Relaxed crystal structures

La2MnN2 (I4/mmm), relaxed in r2SCAN:
{"group": "I4/mmm", "cell": {"a": 3.8, "c": 12.499}, "sites": [["La", "4e", 0, 0, 0.3506], ["Mn", "2a", 0, 0, 0], ["N", "4e", 0, 0, 0.1555]]}

La2MnPN2 (P4/mmm), relaxed in r2SCAN:
{"group": "P4/mmm", "cell": {"a": 3.917, "c": 6.752}, "sites": [["La", "2h", 0.5, 0.5, 0.2506], ["Mn", "1a", 0, 0, 0], ["P", "1b", 0, 0, 0.5], ["N", "2f", 0, 0.5, 0]]}

La3Mn2PN4 (P4/mmm), relaxed in r2SCAN:
{"group": "P4/mmm", "cell": {"a": 3.942, "c": 10.136}, "sites": [["La", "1c", 0.5, 0.5, 0], ["La", "2h", 0.5, 0.5, 0.3361], ["Mn", "2g", 0, 0, 0.1819], ["P", "1b", 0, 0, 0.5], ["N", "4i", 0, 0.5, 0.1762]]}

La5Mn3N8 (Pmmm), relaxed in r2SCAN:
{"group": "Pmmm", "cell": {"a": 3.925, "b": 3.585, "c": 16.878}, "sites": [["La", "1f", 0.5, 0.5, 0], ["La", "2t", 0.5, 0.5, 0.2308], ["La", "2q", 0, 0, 0.3857], ["Mn", "2q", 0, 0, 0.1181], ["Mn", "1h", 0.5, 0.5, 0.5], ["N", "1a", 0, 0, 0], ["N", "2s", 0.5, 0, 0.1191], ["N", "2q", 0, 0, 0.2364], ["N", "2t", 0.5, 0.5, 0.3802], ["N", "1g", 0, 0.5, 0.5]]}

La5Mn3N8 (Cmcm), relaxed in r2SCAN:
{"group": "Cmcm", "cell": {"a": 3.636, "b": 68.26, "c": 3.903}, "sites": [["La", "4c", 0, 0.4583, 0.25], ["La", "4c", 0, 0.08, 0.25], ["La", "4c", 0, 0.1365, 0.25], ["La", "4c", 0, 0.3255, 0.25], ["La", "4c", 0, 0.269, 0.25], ["Mn", "4c", 0, 0.0145, 0.25], ["Mn", "4c", 0, 0.3918, 0.25], ["Mn", "4c", 0, 0.2027, 0.25], ["N", "4c", 0, 0.9862, 0.25], ["N", "4c", 0, 0.0438, 0.25], ["N", "4c", 0, 0.6083, 0.25], ["N", "4c", 0, 0.4216, 0.25], ["N", "4c", 0, 0.3621, 0.25], ["N", "4c", 0, 0.7973, 0.25], ["N", "4c", 0, 0.173, 0.25], ["N", "4c", 0, 0.2325, 0.25]]}

La5Mn3N8 (P4/mmm), relaxed in r2SCAN:
{"group": "P4/mmm", "cell": {"a": 3.861, "c": 16.512}, "sites": [["La", "1a", 0, 0, 0], ["La", "2g", 0, 0, 0.2142], ["La", "2h", 0.5, 0.5, 0.3771], ["Mn", "2h", 0.5, 0.5, 0.1258], ["Mn", "1b", 0, 0, 0.5], ["N", "4i", 0, 0.5, 0.107], ["N", "2h", 0.5, 0.5, 0.2393], ["N", "2g", 0, 0, 0.384]]}
